Relaxed structures from a DFT study of the reaction H2O(g) → OH* + H* (dissociative adsorption) at neighbouring atoms of two dimers in one row (bare Ge and bare Ge) on clean Si(001)-2×1

They can include metastable forms and reference structures, such as a clean host or a free molecule. Learned potentials proposed many of the starting structures, and made any amorphous part.

A slab (Ge2H34OSi110), relaxed in r2SCAN+rVV10 with the first 64 atoms held:
147
Lattice="15.3748 0 0 0 15.3748 0 0 0 25" pbc="T T F"
H 1.922 0.789 6
H 5.766 0.789 6
H 9.609 0.789 6
H 13.453 0.789 6
H 1.922 3.055 6
H 5.766 3.055 6
H 9.609 3.055 6
H 13.453 3.055 6
H 1.922 4.633 6
H 5.766 4.633 6
H 9.609 4.633 6
H 13.453 4.633 6
H 1.922 6.899 6
H 5.766 6.899 6
H 9.609 6.899 6
H 13.453 6.899 6
H 1.922 8.476 6
H 5.766 8.476 6
H 9.609 8.476 6
H 13.453 8.476 6
H 1.922 10.742 6
H 5.766 10.742 6
H 9.609 10.742 6
H 13.453 10.742 6
H 1.922 12.32 6
H 5.766 12.32 6
H 9.609 12.32 6
H 13.453 12.32 6
H 1.922 14.586 6
H 5.766 14.586 6
H 9.609 14.586 6
H 13.453 14.586 6
Si 1.922 1.922 6.968
Si 5.766 1.922 6.968
Si 9.609 1.922 6.968
Si 13.453 1.922 6.968
Si 1.922 5.766 6.968
Si 5.766 5.766 6.968
Si 9.609 5.766 6.968
Si 13.453 5.766 6.968
Si 1.922 9.609 6.968
Si 5.766 9.609 6.968
Si 9.609 9.609 6.968
Si 13.453 9.609 6.968
Si 1.922 13.453 6.968
Si 5.766 13.453 6.968
Si 9.609 13.453 6.968
Si 13.453 13.453 6.968
Si 0 1.922 8.327
Si 3.844 1.922 8.327
Si 7.687 1.922 8.327
Si 11.531 1.922 8.327
Si 0 5.766 8.327
Si 3.844 5.766 8.327
Si 7.687 5.766 8.327
Si 11.531 5.766 8.327
Si 0 9.609 8.327
Si 3.844 9.609 8.327
Si 7.687 9.609 8.327
Si 11.531 9.609 8.327
Si 0 13.453 8.327
Si 3.844 13.453 8.327
Si 7.687 13.453 8.327
Si 11.531 13.453 8.327
Si 3.912 -0.001 9.683
Si 11.588 -0.001 9.685
Si 15.359 0 9.686
Si 3.862 3.843 9.685
Si 7.63 3.846 9.688
Si 11.546 3.845 9.686
Si 15.31 3.844 9.682
Si 3.909 7.686 9.683
Si 7.663 7.683 9.682
Si 11.585 7.687 9.683
Si 15.359 7.686 9.681
Si 3.865 11.532 9.683
Si 7.622 11.533 9.68
Si 11.546 11.532 9.681
Si 15.312 11.533 9.676
Si 7.676 15.373 9.692
Si 1.956 0.001 10.941
Si 1.891 3.842 10.938
Si 1.953 7.687 10.94
Si 9.624 7.684 10.94
Si 1.892 11.532 10.931
Si 9.577 11.539 10.935
Si 9.584 3.848 10.955
Si 9.64 15.359 10.961
Si 13.479 0.004 11.137
Si 5.739 3.841 11.143
Si 13.423 3.845 11.141
Si 5.792 7.688 11.148
Si 13.48 7.682 11.129
Si 5.738 11.534 11.143
Si 13.428 11.538 11.128
Si 5.796 15.369 11.148
Si 9.585 9.61 12.237
Si 1.923 1.922 12.269
Si 9.614 1.919 12.272
Si 1.922 5.764 12.266
Si 9.619 5.773 12.29
Si 1.918 9.613 12.26
Si 1.926 13.449 12.261
Si 9.619 13.438 12.293
Si 13.451 1.924 12.547
Si 13.451 5.767 12.549
Si 13.449 9.609 12.515
Si 13.448 13.458 12.54
Si 5.772 1.919 12.553
Si 5.768 5.761 12.555
Si 5.767 9.614 12.552
Si 5.78 13.449 12.563
Si 11.398 9.53 13.706
Si 3.741 1.818 13.803
Si 11.428 1.824 13.807
Si 0.103 2.03 13.801
Si 7.801 2.015 13.808
Si 7.795 5.625 13.812
Si 0.104 5.655 13.799
Si 3.737 5.871 13.802
Si 11.443 5.9 13.833
Si 3.73 9.514 13.802
Si 0.092 9.713 13.781
Si 7.797 9.756 13.793
Si 7.806 13.335 13.83
Si 0.102 13.35 13.782
Si 11.428 13.539 13.804
Si 3.736 13.552 13.806
Si 0.986 0.001 14.531
Si 2.848 3.844 14.538
Si 10.552 3.86 14.547
Si 0.981 7.688 14.526
Si 8.694 15.362 14.522
Ge 8.658 7.698 14.599
Si 2.833 11.534 14.56
Si 10.717 11.514 14.76
Si 3.202 7.692 15.249
Si 3.207 0 15.251
Si 0.625 3.843 15.262
Si 8.328 3.824 15.26
Si 10.976 7.757 15.262
Si 0.582 11.531 15.252
Si 10.912 15.372 15.252
Ge 8.319 11.525 15.424
H 12.617 11.542 16.396
O 11.678 11.299 16.465
H 11.65 10.354 16.71

A slab (Ge2H34OSi110), relaxed in r2SCAN+rVV10 with the first 64 atoms held:
147
Lattice="15.3748 0 0 0 15.3748 0 0 0 25" pbc="T T F"
H 1.922 0.789 6
H 5.766 0.789 6
H 9.609 0.789 6
H 13.453 0.789 6
H 1.922 3.055 6
H 5.766 3.055 6
H 9.609 3.055 6
H 13.453 3.055 6
H 1.922 4.633 6
H 5.766 4.633 6
H 9.609 4.633 6
H 13.453 4.633 6
H 1.922 6.899 6
H 5.766 6.899 6
H 9.609 6.899 6
H 13.453 6.899 6
H 1.922 8.476 6
H 5.766 8.476 6
H 9.609 8.476 6
H 13.453 8.476 6
H 1.922 10.742 6
H 5.766 10.742 6
H 9.609 10.742 6
H 13.453 10.742 6
H 1.922 12.32 6
H 5.766 12.32 6
H 9.609 12.32 6
H 13.453 12.32 6
H 1.922 14.586 6
H 5.766 14.586 6
H 9.609 14.586 6
H 13.453 14.586 6
Si 1.922 1.922 6.968
Si 5.766 1.922 6.968
Si 9.609 1.922 6.968
Si 13.453 1.922 6.968
Si 1.922 5.766 6.968
Si 5.766 5.766 6.968
Si 9.609 5.766 6.968
Si 13.453 5.766 6.968
Si 1.922 9.609 6.968
Si 5.766 9.609 6.968
Si 9.609 9.609 6.968
Si 13.453 9.609 6.968
Si 1.922 13.453 6.968
Si 5.766 13.453 6.968
Si 9.609 13.453 6.968
Si 13.453 13.453 6.968
Si 0 1.922 8.327
Si 3.844 1.922 8.327
Si 7.687 1.922 8.327
Si 11.531 1.922 8.327
Si 0 5.766 8.327
Si 3.844 5.766 8.327
Si 7.687 5.766 8.327
Si 11.531 5.766 8.327
Si 0 9.609 8.327
Si 3.844 9.609 8.327
Si 7.687 9.609 8.327
Si 11.531 9.609 8.327
Si 0 13.453 8.327
Si 3.844 13.453 8.327
Si 7.687 13.453 8.327
Si 11.531 13.453 8.327
Si 3.909 0.001 9.681
Si 11.591 -0.002 9.687
Si 15.357 0 9.687
Si 3.862 3.843 9.684
Si 7.632 3.846 9.688
Si 11.548 3.845 9.687
Si 15.31 3.844 9.683
Si 3.906 7.686 9.681
Si 7.663 7.682 9.678
Si 11.588 7.687 9.683
Si 15.358 7.685 9.682
Si 3.86 11.532 9.684
Si 7.622 11.534 9.68
Si 11.548 11.532 9.683
Si 15.312 11.534 9.678
Si 7.679 15.373 9.691
Si 1.955 0.001 10.939
Si 1.892 3.843 10.939
Si 1.952 7.687 10.939
Si 9.624 7.682 10.934
Si 1.89 11.532 10.938
Si 9.577 11.54 10.936
Si 9.586 3.848 10.958
Si 9.644 15.359 10.963
Si 5.795 0 11.138
Si 13.479 -0.001 11.145
Si 5.739 3.842 11.14
Si 13.424 3.844 11.145
Si 5.791 7.685 11.139
Si 13.482 7.683 11.133
Si 5.735 11.535 11.138
Si 13.429 11.539 11.134
Si 9.584 9.607 12.232
Si 1.925 1.922 12.268
Si 9.615 1.919 12.275
Si 1.927 5.765 12.265
Si 9.624 5.776 12.291
Si 1.918 9.61 12.264
Si 9.627 13.437 12.297
Si 1.925 13.453 12.266
Si 5.77 1.921 12.549
Si 5.762 9.609 12.538
Si 13.457 9.611 12.523
Si 5.773 13.457 12.547
Si 13.453 1.922 12.554
Si 5.767 5.762 12.55
Si 13.456 5.768 12.554
Si 13.45 13.454 12.557
Si 11.398 9.525 13.7
Si 3.742 1.816 13.803
Si 11.428 1.822 13.813
Si 0.109 2.029 13.803
Si 7.797 2.023 13.805
Si 7.794 5.628 13.805
Si 0.112 5.656 13.8
Si 3.74 5.872 13.804
Si 11.446 5.897 13.837
Si 3.737 9.505 13.795
Si 0.099 9.716 13.796
Si 7.785 9.75 13.779
Si 0.108 13.347 13.799
Si 7.793 13.353 13.809
Si 11.428 13.525 13.826
Si 3.743 13.561 13.799
Si 0.996 -0.001 14.535
Si 2.856 3.843 14.539
Si 0.993 7.689 14.529
Si 2.856 11.533 14.534
Si 8.682 15.371 14.523
Si 10.547 3.857 14.551
Ge 8.65 7.701 14.6
Si 10.682 11.496 14.751
Si 3.22 0 15.259
Si 0.63 3.843 15.262
Si 8.32 3.831 15.261
Si 3.216 7.692 15.257
Si 10.971 7.758 15.26
Si 0.629 11.531 15.255
Si 10.898 15.369 15.252
Ge 8.289 11.536 15.376
O 11.462 11.131 16.51
H 11.55 10.154 16.579
H 10.864 11.412 17.22

A slab (Ge2H36OSi110), relaxed in r2SCAN+rVV10 with the first 64 atoms held:
149
Lattice="15.3748 0 0 0 15.3748 0 0 0 25" pbc="T T F"
H 1.922 0.789 6
H 5.766 0.789 6
H 9.609 0.789 6
H 13.453 0.789 6
H 1.922 3.055 6
H 5.766 3.055 6
H 9.609 3.055 6
H 13.453 3.055 6
H 1.922 4.633 6
H 5.766 4.633 6
H 9.609 4.633 6
H 13.453 4.633 6
H 1.922 6.899 6
H 5.766 6.899 6
H 9.609 6.899 6
H 13.453 6.899 6
H 1.922 8.476 6
H 5.766 8.476 6
H 9.609 8.476 6
H 13.453 8.476 6
H 1.922 10.742 6
H 5.766 10.742 6
H 9.609 10.742 6
H 13.453 10.742 6
H 1.922 12.32 6
H 5.766 12.32 6
H 9.609 12.32 6
H 13.453 12.32 6
H 1.922 14.586 6
H 5.766 14.586 6
H 9.609 14.586 6
H 13.453 14.586 6
Si 1.922 1.922 6.968
Si 5.766 1.922 6.968
Si 9.609 1.922 6.968
Si 13.453 1.922 6.968
Si 1.922 5.766 6.968
Si 5.766 5.766 6.968
Si 9.609 5.766 6.968
Si 13.453 5.766 6.968
Si 1.922 9.609 6.968
Si 5.766 9.609 6.968
Si 9.609 9.609 6.968
Si 13.453 9.609 6.968
Si 1.922 13.453 6.968
Si 5.766 13.453 6.968
Si 9.609 13.453 6.968
Si 13.453 13.453 6.968
Si 0 1.922 8.327
Si 3.844 1.922 8.327
Si 7.687 1.922 8.327
Si 11.531 1.922 8.327
Si 0 5.766 8.327
Si 3.844 5.766 8.327
Si 7.687 5.766 8.327
Si 11.531 5.766 8.327
Si 0 9.609 8.327
Si 3.844 9.609 8.327
Si 7.687 9.609 8.327
Si 11.531 9.609 8.327
Si 0 13.453 8.327
Si 3.844 13.453 8.327
Si 7.687 13.453 8.327
Si 11.531 13.453 8.327
Si 3.904 0.002 9.677
Si 7.675 0.002 9.687
Si 11.589 0 9.687
Si 15.354 0.001 9.687
Si 3.863 3.843 9.685
Si 7.632 3.845 9.688
Si 11.546 3.842 9.687
Si 15.315 3.841 9.678
Si 3.904 7.686 9.679
Si 7.664 7.688 9.682
Si 11.581 7.689 9.688
Si 15.354 7.687 9.684
Si 3.862 11.532 9.683
Si 7.638 11.529 9.685
Si 11.555 11.531 9.683
Si 15.315 11.533 9.679
Si 1.952 0 10.938
Si 1.892 3.842 10.938
Si 1.949 7.686 10.937
Si 1.893 11.531 10.939
Si 9.595 11.519 10.949
Si 9.585 3.85 10.959
Si 9.622 7.699 10.951
Si 9.638 15.371 10.958
Si 5.79 0.01 11.13
Si 5.739 3.844 11.141
Si 13.43 3.833 11.132
Si 5.787 7.681 11.136
Si 13.474 7.688 11.138
Si 5.742 11.533 11.131
Si 13.434 11.538 11.136
Si 13.476 15.373 11.147
Si 1.924 1.921 12.266
Si 9.611 1.923 12.29
Si 1.921 5.764 12.264
Si 9.577 5.779 12.271
Si 1.921 9.607 12.263
Si 9.609 9.608 12.283
Si 9.641 13.44 12.265
Si 1.923 13.454 12.266
Si 13.468 5.754 12.53
Si 5.755 9.611 12.531
Si 13.46 9.614 12.538
Si 5.751 13.463 12.527
Si 5.766 1.922 12.551
Si 13.452 1.922 12.556
Si 5.77 5.76 12.552
Si 13.444 13.454 12.558
Si 7.789 13.444 13.747
Si 3.738 1.815 13.803
Si 11.431 1.809 13.831
Si 0.11 2.027 13.802
Si 7.786 2.04 13.824
Si 0.109 5.652 13.803
Si 7.799 5.666 13.8
Si 11.433 5.794 13.759
Si 3.738 5.871 13.793
Si 3.737 9.502 13.794
Si 7.782 9.624 13.762
Si 11.43 9.611 13.777
Si 0.108 9.715 13.798
Si 0.105 13.345 13.797
Si 11.409 13.508 13.805
Si 3.737 13.566 13.801
Si 8.72 0.044 14.538
Si 2.853 3.844 14.534
Si 0.99 7.685 14.537
Si 2.86 11.533 14.532
Si 0.996 15.372 14.533
Si 10.492 3.811 14.553
Ge 8.39 7.66 15.006
Si 10.839 7.694 15.013
Ge 8.433 11.538 15.045
Si 10.876 11.547 14.999
Si 3.22 0.002 15.266
Si 0.63 3.839 15.265
Si 8.277 3.854 15.264
Si 3.219 7.686 15.254
Si 0.636 11.532 15.252
Si 10.93 15.348 15.251
H 11.386 7.666 16.399
H 11.405 11.531 16.394
H 7.847 11.571 16.46
O 7.883 7.717 16.731
H 6.952 7.493 16.834

A slab (Ge2H34OSi110), relaxed in r2SCAN+rVV10 with the first 64 atoms held:
147
Lattice="15.3748 0 0 0 15.3748 0 0 0 25" pbc="T T F"
H 1.922 0.789 6
H 5.766 0.789 6
H 9.609 0.789 6
H 13.453 0.789 6
H 1.922 3.055 6
H 5.766 3.055 6
H 9.609 3.055 6
H 13.453 3.055 6
H 1.922 4.633 6
H 5.766 4.633 6
H 9.609 4.633 6
H 13.453 4.633 6
H 1.922 6.899 6
H 5.766 6.899 6
H 9.609 6.899 6
H 13.453 6.899 6
H 1.922 8.476 6
H 5.766 8.476 6
H 9.609 8.476 6
H 13.453 8.476 6
H 1.922 10.742 6
H 5.766 10.742 6
H 9.609 10.742 6
H 13.453 10.742 6
H 1.922 12.32 6
H 5.766 12.32 6
H 9.609 12.32 6
H 13.453 12.32 6
H 1.922 14.586 6
H 5.766 14.586 6
H 9.609 14.586 6
H 13.453 14.586 6
Si 1.922 1.922 6.968
Si 5.766 1.922 6.968
Si 9.609 1.922 6.968
Si 13.453 1.922 6.968
Si 1.922 5.766 6.968
Si 5.766 5.766 6.968
Si 9.609 5.766 6.968
Si 13.453 5.766 6.968
Si 1.922 9.609 6.968
Si 5.766 9.609 6.968
Si 9.609 9.609 6.968
Si 13.453 9.609 6.968
Si 1.922 13.453 6.968
Si 5.766 13.453 6.968
Si 9.609 13.453 6.968
Si 13.453 13.453 6.968
Si 0 1.922 8.327
Si 3.844 1.922 8.327
Si 7.687 1.922 8.327
Si 11.531 1.922 8.327
Si 0 5.766 8.327
Si 3.844 5.766 8.327
Si 7.687 5.766 8.327
Si 11.531 5.766 8.327
Si 0 9.609 8.327
Si 3.844 9.609 8.327
Si 7.687 9.609 8.327
Si 11.531 9.609 8.327
Si 0 13.453 8.327
Si 3.844 13.453 8.327
Si 7.687 13.453 8.327
Si 11.531 13.453 8.327
Si 3.901 0.003 9.677
Si 7.671 0.001 9.685
Si 11.587 -0.001 9.687
Si 15.354 0.001 9.686
Si 3.861 3.842 9.684
Si 7.628 3.846 9.686
Si 11.545 3.843 9.686
Si 15.315 3.842 9.677
Si 3.905 7.685 9.678
Si 7.668 7.688 9.686
Si 11.579 7.689 9.69
Si 15.356 7.687 9.683
Si 3.863 11.532 9.682
Si 7.641 11.528 9.69
Si 11.554 11.529 9.684
Si 15.317 11.533 9.678
Si 1.95 0.001 10.939
Si 1.891 3.841 10.939
Si 1.951 7.686 10.937
Si 1.895 11.532 10.939
Si 9.582 3.847 10.954
Si 9.625 7.693 10.963
Si 9.6 11.513 10.961
Si 9.633 15.368 10.955
Si 5.786 0.011 11.128
Si 13.477 0.001 11.143
Si 5.737 3.843 11.14
Si 13.431 3.834 11.129
Si 5.786 7.68 11.136
Si 13.476 7.688 11.135
Si 5.742 11.534 11.132
Si 13.436 11.54 11.133
Si 1.92 1.921 12.268
Si 9.604 1.92 12.28
Si 1.922 5.765 12.263
Si 9.573 5.771 12.28
Si 1.924 9.608 12.262
Si 9.604 9.602 12.305
Si 9.637 13.439 12.269
Si 1.92 13.454 12.266
Si 13.475 5.755 12.527
Si 5.75 9.611 12.53
Si 13.474 9.615 12.532
Si 5.747 13.467 12.525
Si 5.764 1.923 12.551
Si 13.452 1.924 12.552
Si 5.767 5.758 12.55
Si 13.451 13.457 12.552
Si 7.783 13.451 13.747
Si 3.736 1.816 13.803
Si 11.426 1.821 13.812
Si 0.105 2.029 13.805
Si 7.785 2.043 13.82
Si 0.113 5.654 13.803
Si 7.791 5.657 13.8
Si 11.447 5.796 13.763
Si 3.738 5.87 13.794
Si 3.736 9.502 13.794
Si 7.768 9.623 13.771
Si 11.459 9.613 13.784
Si 0.114 9.719 13.799
Si 0.106 13.347 13.799
Si 11.422 13.528 13.797
Si 3.735 13.568 13.801
Si 0.99 0 14.538
Si 8.719 0.049 14.535
Si 2.851 3.844 14.536
Si 10.491 3.822 14.546
Si 0.991 7.687 14.537
Si 2.857 11.534 14.53
Si 10.859 11.558 14.934
Ge 8.371 7.654 15.004
Si 10.819 7.694 14.969
Ge 8.425 11.542 15.04
Si 10.933 15.366 15.24
Si 3.214 0.003 15.264
Si 0.628 3.842 15.266
Si 8.275 3.852 15.27
Si 3.22 7.686 15.254
Si 0.634 11.534 15.258
H 7.864 11.58 16.464
O 7.873 7.703 16.729
H 6.95 7.451 16.837
